Relaxed surfaces of Sr2Ni9Ga (Cmmm)

Miller indices refer to the conventional cell with roughly a = 5.1 Å, b = 8.8 Å, c = 7.9 Å. A slab's termination, or an adsorbate's site, needn't be the most stable one. Unless it was free, the lattice is the bulk crystal's, which may come from another functional.

A (010) slab (3 Ga, 27 Ni and 6 Sr atoms, net moment 12.3 μB), relaxed in r2SCAN with the first 12 atoms held:
36
Lattice="5.0495 0 0 0 7.8333 0 0 0 27.0228" pbc="T T F"
Ni 0 0 12.069
Sr 2.525 1.875 12.069
Ga 0 3.917 12.069
Sr 2.525 5.958 12.069
Ni 0 1.945 13.554
Ni 0 5.888 13.554
Ni 1.262 0 14.254
Ni 3.787 0 14.254
Ni 1.262 3.917 14.254
Ni 3.787 3.917 14.254
Ni 2.525 1.945 14.954
Ni 2.525 5.888 14.954
Sr 0 1.883 7.525
Sr 0 5.95 7.525
Ni 2.525 0 7.925
Ga 2.525 3.917 7.855
Ni 2.525 1.928 9.205
Ni 2.525 5.906 9.205
Ni 1.206 3.917 9.836
Ni 3.844 3.917 9.836
Ni 1.208 0 9.893
Ni 3.842 0 9.893
Ni 0 1.964 10.509
Ni 0 5.87 10.509
Sr 0 1.885 16.43
Sr 0 5.949 16.43
Ni 2.525 0 16.527
Ga 2.525 3.917 16.462
Ni 2.525 1.911 18.355
Ni 2.525 5.923 18.355
Ni 1.255 3.917 18.53
Ni 3.794 3.917 18.53
Ni 1.187 0 18.588
Ni 3.862 0 18.588
Ni 0 1.993 19.21
Ni 0 5.84 19.21

A (110) slab (3 Ga, 27 Ni and 6 Sr atoms, net moment 11.7 μB), relaxed in r2SCAN with the first 12 atoms held:
36
Lattice="5.0462 0 0 0 7.8333 0 0 0 27.0731" pbc="T T F"
Ni 2.523 0 12.072
Sr 0 1.875 12.072
Ni 2.523 3.917 12.072
Sr 0 5.958 12.072
Ni 2.549 1.945 13.515
Ni 2.549 5.888 13.515
Ni 1.263 0 14.258
Ni 3.786 0 14.258
Ga 1.263 3.917 14.258
Ni 3.786 3.917 14.258
Ni 5.024 1.945 15.001
Ni 5.024 5.888 15.001
Sr 2.543 1.922 7.5
Sr 2.543 5.911 7.5
Ni 0.009 0 7.902
Ni 0.011 3.917 7.896
Ni 0.051 1.956 9.173
Ni 0.051 5.877 9.173
Ni 1.308 0 9.858
Ni 3.749 0 9.87
Ni 1.296 3.917 9.877
Ga 3.745 3.917 9.897
Ni 2.493 1.944 10.561
Ni 2.493 5.889 10.561
Sr 2.529 1.892 16.423
Sr 2.529 5.941 16.423
Ni 0.001 0 16.48
Ni 0.018 3.917 16.504
Ni 0.005 1.954 18.213
Ni 0.005 5.879 18.213
Ni 1.241 0 18.563
Ni 3.754 0 18.564
Ni 1.319 3.917 18.552
Ga 3.813 3.917 18.787
Ni 2.466 1.928 19.163
Ni 2.466 5.906 19.163

A (101) slab (5 Ga, 45 Ni and 10 Sr atoms, net moment 19.8 μB), relaxed in r2SCAN with the first 14 atoms held:
60
Lattice="8.7384 0 0 0 9.3198 0 0 0 26.0104" pbc="T T F"
Ni 4.369 0 11.944
Ga 0 4.66 11.944
Sr 0 1.576 12.96
Ni 2.884 1.635 12.998
Ni 5.854 1.635 12.998
Ni 2.185 3.976 13.005
Ni 6.554 3.976 13.005
Ni 1.485 6.317 13.012
Ni 7.254 6.317 13.012
Ni 2.185 8.636 13.005
Ni 6.554 8.636 13.005
Sr 4.369 6.376 13.05
Ga 4.369 3.292 14.066
Ni 0 7.952 14.066
Ga 0 7.394 7.904
Sr 0 4.164 8.196
Sr 4.369 9.109 8.327
Ni 2.084 1.968 8.896
Ni 6.655 1.968 8.896
Ni 2.071 6.597 8.864
Ni 6.668 6.597 8.864
Ni 1.437 8.969 8.936
Ni 7.302 8.969 8.936
Ni 2.8 4.24 8.974
Ni 5.939 4.24 8.974
Ga 4.369 6.016 9.651
Ni 0 1.373 9.843
Ni 2.987 7.786 10.728
Ni 5.752 7.786 10.728
Ni 1.448 3.103 10.789
Ni 7.29 3.103 10.789
Ni 2.202 0.702 10.917
Ni 6.537 0.702 10.917
Sr 4.369 2.906 10.865
Ni 2.187 5.404 10.918
Ni 6.551 5.404 10.918
Sr 0 7.719 11.021
Sr 4.369 0.255 15.066
Ni 2.197 2.575 15.09
Ni 6.542 2.575 15.09
Sr 0 5.029 15.094
Ni 2.18 7.241 15.115
Ni 6.559 7.241 15.115
Ni 1.413 0.17 15.211
Ni 7.326 0.17 15.211
Ni 2.985 4.848 15.276
Ni 5.754 4.848 15.276
Ga 0 1.931 16.267
Ni 4.369 6.577 16.279
Ni 2.166 1.307 17.098
Ni 6.573 1.307 17.098
Ni 1.529 3.658 17.093
Ni 7.209 3.658 17.093
Ni 2.119 6.002 17.147
Ni 6.619 6.002 17.147
Ni 2.897 8.308 17.085
Ni 5.842 8.308 17.085
Sr 0 8.244 17.735
Sr 4.369 3.698 17.775
Ni 0 5.201 17.981

A (111) slab (3 Ga, 27 Ni and 6 Sr atoms, net moment 12 μB), relaxed in r2SCAN with the first 14 atoms held:
36
Lattice="5.0462 0 0 2.5198 8.9709 0 0 0 26.2513" pbc="T T F"
Sr 2.52 7.334 10.916
Ni 2.497 2.402 11.518
Ni 2.523 0 11.83
Ni 1.26 4.485 11.83
Ga 3.783 4.485 11.83
Ni 5.069 6.569 12.142
Sr 5.046 1.637 12.744
Ni 2.497 5.845 13.439
Ni 2.523 3.42 13.739
Ni 3.783 7.905 13.739
Ni 6.306 7.905 13.739
Ni 2.549 0.995 14.038
Sr 5.046 5.203 14.734
Ni 5.024 0.271 15.335
Ni 5.072 4.466 7.988
Ga 6.314 6.572 8
Ni 5.057 2.006 8.205
Ni 3.762 6.509 8.154
Ni 2.549 8.61 8.47
Sr 2.543 3.57 8.608
Ni 5.039 8.141 9.349
Ni 1.271 1.074 9.968
Ni 3.779 1.075 9.969
Ni 5.034 5.642 9.975
Ni 5.088 3.206 10.172
Ni 2.523 6.844 15.629
Ni 3.764 2.345 15.669
Ga 1.289 2.366 15.652
Ni 2.567 4.4 16.008
Sr 5.044 8.512 16.717
Ni 4.978 3.786 17.204
Ni 5.03 1.363 17.429
Ni 6.324 5.792 17.446
Ni 3.765 5.825 17.475
Ni 2.516 7.908 17.7
Sr 2.49 3.139 18.686

A (100) slab (5 Ga, 45 Ni and 10 Sr atoms, net moment 18.8 μB), relaxed in r2SCAN:
60
Lattice="7.8333 0 0 0 8.7384 0 0 0 28.0238" pbc="T T F"
Ni 0 6.31 7.903
Ni 3.917 6.407 7.908
Sr 1.921 0.033 8.69
Sr 5.912 0.033 8.69
Ga 3.917 4.202 8.866
Ni 1.987 5.669 8.965
Ni 5.847 5.669 8.965
Ni 0 4.353 9.133
Ni 1.921 2.999 9.257
Ni 5.912 2.999 9.257
Ni 0 6.605 10.19
Ni 3.917 6.618 10.192
Ni 0 2.175 10.284
Ni 3.917 2.213 10.266
Ni 0 0.005 11.384
Ga 3.917 0.03 11.422
Ni 1.943 1.437 11.366
Ni 5.89 1.437 11.366
Ni 1.95 7.349 11.387
Ni 5.884 7.349 11.387
Sr 1.883 4.426 11.586
Sr 5.95 4.426 11.586
Ni 0 2.18 12.749
Ni 3.917 2.202 12.739
Ni 0 6.614 12.729
Ni 3.917 6.602 12.729
Sr 1.881 0.032 14.012
Sr 5.952 0.032 14.012
Ni 1.948 2.875 14.012
Ni 5.885 2.875 14.012
Ni 0 4.402 14.012
Ga 3.917 4.41 14.012
Ni 1.947 5.941 14.012
Ni 5.887 5.941 14.012
Ni 0 2.18 15.275
Ni 3.917 2.202 15.285
Ni 0 6.614 15.294
Ni 3.917 6.602 15.295
Sr 1.883 4.426 16.437
Sr 5.95 4.426 16.437
Ni 0 0.005 16.639
Ga 3.917 0.03 16.602
Ni 1.95 7.349 16.637
Ni 5.884 7.349 16.637
Ni 1.943 1.437 16.657
Ni 5.89 1.437 16.657
Ni 0 2.175 17.739
Ni 3.917 2.213 17.758
Ni 0 6.605 17.833
Ni 3.917 6.618 17.832
Ni 1.921 2.999 18.766
Ni 5.912 2.999 18.766
Ni 0 4.353 18.891
Ni 1.987 5.669 19.059
Ni 5.847 5.669 19.059
Ga 3.917 4.202 19.158
Sr 1.921 0.033 19.334
Sr 5.912 0.033 19.334
Ni 0 6.31 20.121
Ni 3.917 6.407 20.116

A (130) slab (5 Ga, 45 Ni and 10 Sr atoms, net moment 20.1 μB), relaxed in r2SCAN with the first 16 atoms held:
60
Lattice="7.8333 0 0 0 8.7441 0 0 0 28.0156" pbc="T T F"
Ni 0 2.183 12.746
Ga 3.917 2.183 12.746
Ni 0 6.555 12.746
Ni 3.917 6.555 12.746
Ni 1.945 2.925 14.032
Ni 5.888 2.925 14.032
Ni 0 4.368 14.008
Ni 3.917 4.368 14.008
Ni 1.945 5.811 13.983
Ni 5.888 5.811 13.983
Sr 1.875 8.74 14.008
Sr 5.958 8.74 14.008
Ni 0 2.181 15.269
Ni 3.917 2.181 15.269
Ni 0 6.553 15.269
Ga 3.917 6.553 15.269
Ga 3.917 2.476 7.804
Ni 0 2.498 7.888
Sr 1.877 0.003 8.704
Sr 5.957 0.003 8.704
Ni 1.943 3.067 8.98
Ni 5.89 3.067 8.98
Ni 3.917 4.437 9.146
Ni 0 4.469 9.141
Ni 1.952 5.697 9.158
Ni 5.881 5.697 9.158
Ni 0 2.161 10.205
Ni 3.917 2.166 10.209
Ga 3.917 6.613 10.242
Ni 0 6.566 10.281
Ni 0 0.008 11.392
Ni 3.917 0.029 11.386
Ni 1.947 1.389 11.36
Ni 5.886 1.389 11.36
Ni 1.946 7.367 11.39
Ni 5.888 7.367 11.39
Sr 1.882 4.358 11.57
Sr 5.951 4.358 11.57
Sr 1.878 4.341 16.448
Sr 5.955 4.341 16.448
Ni 0 0.001 16.644
Ni 3.917 0.003 16.589
Ni 1.94 1.36 16.582
Ni 5.893 1.36 16.582
Ni 1.95 7.378 16.67
Ni 5.884 7.378 16.67
Ni 0 2.167 17.829
Ga 3.917 2.176 17.783
Ni 0 6.556 17.753
Ni 3.917 6.575 17.758
Ni 1.958 5.74 18.82
Ni 5.876 5.74 18.82
Ni 0 4.447 18.888
Ni 3.917 4.45 18.863
Ni 1.954 3.132 19.117
Ni 5.88 3.132 19.117
Sr 1.928 0.003 19.327
Sr 5.905 0.003 19.327
Ni 3.917 2.43 20.133
Ni 0 2.454 20.138

A (021) slab (3 Ga, 27 Ni and 6 Sr atoms, net moment 12 μB), relaxed in r2SCAN with the first 12 atoms held:
36
Lattice="5.0495 0 0 -2.5248 8.9695 0 0 0 26.1893" pbc="T T F"
Ni 0 7.994 11.516
Ni 1.262 1.064 11.852
Ni 3.787 1.064 11.852
Ga 0 5.549 11.852
Ni 0 3.104 12.189
Sr 2.525 7.332 12.847
Ni 2.525 2.422 13.411
Ni 2.525 0 13.76
Ni -1.262 4.485 13.76
Ni 1.262 4.485 13.76
Ni 0 6.547 14.109
Sr 0 1.637 14.674
Ni 0 1.009 7.952
Ni 1.245 3.092 8.116
Ni 3.804 3.092 8.116
Ga 2.525 7.51 8.136
Ni 2.525 5.137 8.475
Sr 2.525 0.395 8.85
Ni 0 4.708 9.259
Ni 0 2.187 9.966
Ni -1.244 6.605 9.969
Ni 1.244 6.605 9.969
Ni 2.525 8.731 10.257
Sr 2.525 3.757 10.862
Ni 2.525 5.828 15.406
Ga 2.525 3.392 15.604
Ni -1.245 7.911 15.682
Ni 1.245 7.911 15.682
Ni 2.525 0.929 16.079
Sr 0 5.188 16.806
Ni 0 0.368 17.198
Ni 2.525 6.936 17.443
Ni 1.263 2.388 17.479
Ni 3.787 2.388 17.479
Ni 2.525 4.49 17.692
Sr 0 8.657 18.676

A (010) slab (6 Ga, 54 Ni and 12 Sr atoms, net moment 24.6 μB), relaxed in r2SCAN:
72
Lattice="5.0495 0 0 0 15.6667 0 0 0 28.5077" pbc="T T F"
Sr 0 9.581 7.535
Sr 0 14.159 7.673
Ga 2.525 11.837 7.826
Ni 2.525 7.723 7.985
Ni 2.525 9.786 9.112
Ni 2.525 1.921 9.316
Ni 2.525 5.854 9.31
Ni 2.525 13.725 9.282
Ni 1.198 11.743 9.809
Ni 3.852 11.743 9.809
Ni 1.235 7.846 9.896
Ni 3.814 7.846 9.896
Ni 1.293 3.898 9.975
Ni 3.756 3.898 9.975
Ni 1.302 15.648 9.971
Ni 3.748 15.648 9.971
Ni 0 1.923 10.154
Ni 0 5.864 10.201
Ni 0 9.786 10.524
Ni 0 13.708 10.531
Ni 0 0.048 12.037
Ga 0 3.912 12.042
Ni 0 7.781 12.03
Sr 2.525 9.71 12.027
Sr 2.525 1.897 12.099
Sr 2.525 5.948 12.084
Ga 0 11.745 12.081
Sr 2.525 13.768 12.091
Ni 0 9.751 13.512
Ni 0 13.737 13.53
Ni 0 1.954 13.625
Ni 0 5.874 13.595
Ni 1.27 11.745 14.237
Ni 3.78 11.745 14.237
Ni 1.255 3.911 14.27
Ni 3.794 3.911 14.27
Ni 1.265 7.831 14.25
Ni 3.785 7.831 14.25
Ni 1.26 15.665 14.258
Ni 3.789 15.665 14.258
Ni 2.525 9.787 14.883
Ni 2.525 13.708 14.913
Ni 2.525 1.918 14.996
Ni 2.525 5.904 14.977
Ga 2.525 3.912 16.427
Sr 0 5.935 16.416
Sr 0 9.73 16.408
Sr 0 13.782 16.424
Sr 0 1.876 16.481
Ni 2.525 7.881 16.471
Ga 2.525 11.745 16.466
Ni 2.525 15.614 16.478
Ni 2.525 1.952 17.984
Ni 2.525 5.874 17.977
Ni 2.525 13.697 18.307
Ni 2.525 9.757 18.354
Ni 1.223 7.815 18.537
Ni 3.826 7.815 18.537
Ni 1.232 11.732 18.533
Ni 3.818 11.732 18.533
Ni 1.29 0.013 18.612
Ni 3.76 0.013 18.612
Ni 1.327 3.909 18.699
Ni 3.723 3.909 18.699
Ni 0 5.892 19.225
Ni 0 9.754 19.191
Ni 0 13.688 19.198
Ni 0 1.953 19.396
Ni 0 15.557 20.523
Ga 0 4.004 20.681
Sr 2.525 6.325 20.835
Sr 2.525 1.747 20.973

A (110) slab (6 Ga, 54 Ni and 12 Sr atoms, net moment 23.7 μB), relaxed in r2SCAN:
72
Lattice="5.0462 0 0 0 15.6667 0 0 0 28.5162" pbc="T T F"
Sr 2.554 1.827 7.53
Sr 2.56 6.26 7.669
Ni 0.033 3.997 7.902
Ni 0.015 15.619 7.971
Ni 0.07 1.986 9.136
Ni 0.063 5.885 9.258
Ni 0.036 9.711 9.316
Ni 0.037 13.743 9.289
Ga 3.767 11.738 9.726
Ni 1.303 0.032 9.884
Ni 3.757 0.033 9.887
Ni 1.309 3.918 9.859
Ga 3.734 3.909 9.868
Ni 1.196 11.731 9.943
Ni 1.253 7.792 9.973
Ni 3.831 7.791 9.978
Ni 2.519 9.756 10.216
Ni 2.508 13.699 10.273
Ni 2.489 1.95 10.603
Ni 2.506 5.877 10.607
Ni 2.501 11.729 11.995
Ni 2.526 15.604 12.035
Sr 5.043 1.865 12.071
Ni 2.519 3.914 12.073
Sr 5.044 5.932 12.124
Ni 2.53 7.877 12.059
Sr 0.001 9.731 12.087
Sr 5.037 13.765 12.063
Ni 2.546 1.912 13.47
Ni 2.538 5.9 13.503
Ni 2.536 13.69 13.512
Ni 2.553 9.786 13.553
Ni 3.799 11.742 14.244
Ni 1.262 15.659 14.249
Ga 1.275 3.902 14.266
Ni 3.774 3.908 14.272
Ni 1.265 7.826 14.267
Ni 3.788 7.821 14.265
Ga 1.252 11.735 14.251
Ni 3.785 15.654 14.251
Ni 5.019 1.952 14.963
Ni 5.036 5.856 15.004
Ni 5.027 9.746 15.047
Ni 5.034 13.733 15.014
Sr 2.525 1.898 16.429
Sr 2.53 9.698 16.445
Ni 0.007 11.747 16.444
Sr 2.529 13.766 16.392
Ni 5.043 0.044 16.457
Ni 0.026 3.895 16.521
Sr 2.536 5.932 16.453
Ni 0 7.771 16.481
Ni 0.037 9.783 17.913
Ni 0.02 13.71 17.909
Ni 0.019 5.866 18.243
Ni 0.007 1.923 18.3
Ni 1.273 15.625 18.543
Ni 3.741 15.624 18.538
Ni 1.331 3.898 18.573
Ni 1.223 7.865 18.632
Ni 3.816 7.867 18.629
Ga 3.838 11.742 18.648
Ni 1.218 11.751 18.657
Ga 3.805 3.905 18.79
Ni 2.49 1.878 19.2
Ni 2.49 5.91 19.228
Ni 2.463 13.718 19.259
Ni 2.456 9.82 19.38
Ni 2.512 7.786 20.545
Ni 2.494 11.831 20.614
Sr 5.012 14.093 20.847
Sr 5.018 9.66 20.986
